Relaxed point defects in TiCoGe (P-62m)

Each is one defect in a periodic cell, named by the atoms that it adds and removes. Nearby atoms may have rearranged, and its site needn't be the most stable one. Unless it was free, the lattice is the bulk crystal's, which may come from another functional.

One interstitial O atom (Co6Ge6OTi6), relaxed in r2SCAN with the lattice free:
19
Lattice="3.0039 5.4843 0 -6.2515 0.1408 0 0 0 7.304" pbc="T T T"
Co -0.761 1.373 0.22
Ti -2.57 0.109 1.761
Ti 1.238 2.307 1.761
Ti -1.822 3.211 1.761
Ge -3.105 5.433 1.761
Co -0.761 1.373 3.302
Ge -3.225 1.914 3.572
Ge 0.002 3.777 3.572
Co -3.926 4.206 3.595
Co -1.632 5.53 3.595
Ti -2.447 0.124 5.413
O -0.769 1.387 5.413
Ti 1.163 2.209 5.413
Ti -1.741 3.071 5.413
Ge -2.998 5.248 5.413
Co -3.926 4.206 7.231
Co -1.632 5.53 7.231
Ge -3.225 1.914 7.254
Ge 0.002 3.777 7.254
